Relaxed structures: R-3m RbLaO2(0001) on P-3m1 MgBr2(0001)

2 cells of RbLaO2(0001) on 2 of MgBr2(0001), with [11-20] along [11-20]; the film is strained by +2.7% and +2.7% in the plane and −1.9% along its normal. The learned potential PET-MAD placed the film on the substrate, for up to three pairs of terminations. DFT then relaxed up to 6 Å on each side of the interface, with the rest of the substrate held and the rest of the film rigid, and the same atoms of each slab alone.

The interface (12 Br, 6 La, 6 Mg, 12 O and 6 Rb atoms), relaxed in r2SCAN+rVV10:
42
Lattice="3.8236 0 0 0 6.6227 0 0 0 50.4" pbc="T T F"
Br 1.914 1.105 6.729
Br 0.002 4.416 6.729
Mg 0 0.002 8.232
Mg 1.912 3.314 8.232
Br 0.003 2.209 9.727
Br 1.914 5.52 9.727
Br 1.912 1.104 12.986
Br 0 4.415 12.986
Mg 0 0 14.484
Mg 1.912 3.311 14.484
Br 0 2.208 15.981
Br 1.912 5.519 15.981
Br 1.921 1.101 19.177
Br 0.011 4.411 19.184
Mg 0.01 0.001 20.675
Mg 1.923 3.302 20.687
Br 0.011 2.197 22.188
Br 1.922 5.521 22.182
Rb 0.018 4.389 25.202
O 1.931 5.526 26.834
O 0.021 2.447 27.048
La 0.022 0.179 27.96
La 1.933 3.454 28.184
O 1.932 1.179 29.173
O 0.022 4.635 29.258
Rb 0.02 2.365 31.251
Rb 1.932 5.676 31.251
O 0.02 0.158 33.285
O 1.932 3.469 33.285
La 1.932 1.261 34.433
La 0.02 4.573 34.433
O 0.021 2.366 35.581
O 1.933 5.677 35.581
Rb 0.02 0.158 37.615
Rb 1.932 3.469 37.615
O 0.023 4.525 39.579
O 1.938 1.34 39.655
La 1.935 5.69 40.681
La 0.018 2.349 40.89
O 0.028 0.09 41.796
O 1.939 3.606 41.993
Rb 0.032 4.777 43.724

The strained slab of R-3m RbLaO2(0001) alone (6 La, 12 O and 6 Rb atoms), relaxed in r2SCAN+rVV10:
24
Lattice="3.8236 0 0 0 6.6227 0 0 0 32" pbc="T T F"
Rb 0.027 4.378 6.752
O 1.938 5.513 8.398
O 0.024 2.444 8.617
La 0.022 0.171 9.529
La 1.936 3.45 9.749
O 1.937 1.17 10.742
O 0.023 4.632 10.829
Rb 0.02 2.36 12.817
Rb 1.932 5.671 12.817
O 0.02 0.153 14.852
O 1.932 3.464 14.852
La 1.932 1.256 15.999
La 0.02 4.568 15.999
O 0.021 2.361 17.147
O 1.933 5.673 17.147
Rb 0.02 0.152 19.181
Rb 1.932 3.464 19.181
O 0.023 4.52 21.145
O 1.938 1.335 21.221
La 1.935 5.685 22.247
La 0.018 2.344 22.456
O 0.028 0.085 23.362
O 1.939 3.601 23.56
Rb 0.032 4.772 25.29
